Relaxed surfaces of Zr2CoGa8 (P4/mmm)

Miller indices refer to the conventional cell with roughly a = 4.0 Å, c = 10.8 Å. A slab's termination, or an adsorbate's site, needn't be the most stable one. Unless it was free, the lattice is the bulk crystal's, which may come from another functional.

A (001) slab (1 Co, 8 Ga and 2 Zr atoms), relaxed in RPBE with the first 4 atoms held:
11
Lattice="4.1803 0 0 0 4.1803 0 0 0 23.7991" pbc="T T F"
Ga 2.09 0 10.115
Ga 0 2.09 10.115
Zr 0 0 12.176
Ga 2.09 2.09 12.16
Ga 2.09 0 7.445
Ga 0 2.09 7.445
Co 0 0 8.83
Ga 2.09 0 14.26
Ga 0 2.09 14.26
Zr 0 0 16.138
Ga 2.09 2.09 16.538

A (001) slab (1 Co, 8 Ga and 2 Zr atoms), relaxed in RPBE with the first 6 atoms held:
11
Lattice="4.1803 0 0 0 4.1803 0 0 0 23.7991" pbc="T T F"
Ga 2.09 2.09 6.012
Zr 0 0 6.411
Ga 2.09 0 8.289
Ga 0 2.09 8.289
Zr 0 0 10.373
Ga 2.09 2.09 10.389
Ga 2.09 0 12.48
Ga 0 2.09 12.48
Co 0 0 13.761
Ga 2.09 0 15.149
Ga 0 2.09 15.149

A (001) slab with CO added as an adsorbate (1 C, 2 Co, 16 Ga, 1 O and 4 Zr atoms), relaxed in RPBE with the first 14 atoms held:
24
Lattice="4.1803 4.1803 0 -4.1803 4.1803 0 0 0 23.7991" pbc="T T F"
Ga 0 2.09 6.195
Ga -2.09 4.18 6.195
Ga 2.09 4.18 6.195
Ga 0 6.27 6.195
Co 0 0 7.58
Co 0 4.18 7.58
Ga 0 2.09 8.865
Ga -2.09 4.18 8.865
Ga 2.09 4.18 8.865
Ga 0 6.27 8.865
Zr 0 0 10.926
Ga -2.09 2.09 10.91
Ga 2.09 2.09 10.91
Zr 0 4.18 10.926
Ga 0 2.09 13.02
Ga -2.09 4.18 13.02
Ga 2.09 4.18 13.02
Ga 0 6.27 13.02
Zr 0 4.181 14.887
Zr 0 0 14.966
Ga -2.091 2.09 15.321
Ga 2.091 2.09 15.321
C 0 0.006 17.223
O 0 0.012 18.382

A (001) slab with CO added as an adsorbate (1 C, 2 Co, 16 Ga, 1 O and 4 Zr atoms), relaxed in RPBE with the first 14 atoms held:
24
Lattice="4.1803 4.1803 0 -4.1803 4.1803 0 0 0 23.7991" pbc="T T F"
Ga 0 2.09 6.195
Ga -2.09 4.18 6.195
Ga 2.09 4.18 6.195
Ga 0 6.27 6.195
Co 0 0 7.58
Co 0 4.18 7.58
Ga 0 2.09 8.865
Ga -2.09 4.18 8.865
Ga 2.09 4.18 8.865
Ga 0 6.27 8.865
Zr 0 0 10.926
Ga -2.09 2.09 10.91
Ga 2.09 2.09 10.91
Zr 0 4.18 10.926
Ga 0 2.115 12.925
Ga 0 6.267 13.029
Ga -2.093 4.207 13.052
Ga 2.093 4.207 13.052
Zr 0.001 0.285 15.041
Zr 0 4.011 15.012
Ga -1.869 6.276 15.275
Ga 1.869 6.275 15.275
C 0 1.944 16.461
O 0 3.006 17.113
